Relaxed crystal structures

AgAl3Te5 (Cc), relaxed in r2SCAN:
{"group": "Cc", "cell": {"a": 7.384, "b": 21.821, "c": 8.714, "beta": 125.82}, "sites": [["Ag", "4a", 0, 0.8059, 0], ["Al", "4a", -0.0089, 0.0027, 0.0072], ["Al", "4a", 0.0164, 0.202, 0.0266], ["Al", "4a", 0.0085, 0.5973, 0.0292], ["Te", "4a", 0.2556, 0.9957, 0.8904], ["Te", "4a", 0.26, 0.1955, 0.8968], ["Te", "4a", 0.2279, 0.4088, 0.8941], ["Te", "4a", 0.2429, 0.6034, 0.8846], ["Te", "4a", 0.2861, 0.8033, 0.8944]]}

AgGaTe2 (P41212), relaxed in r2SCAN:
{"group": "P4_12_12", "cell": {"a": 7.578, "c": 9.012}, "sites": [["Ag", "4a", 0.8248, 0.8248, 0], ["Ga", "4a", 0.1794, 0.1794, 0], ["Te", "8b", 0.3257, 0.3025, 0.7582]]}
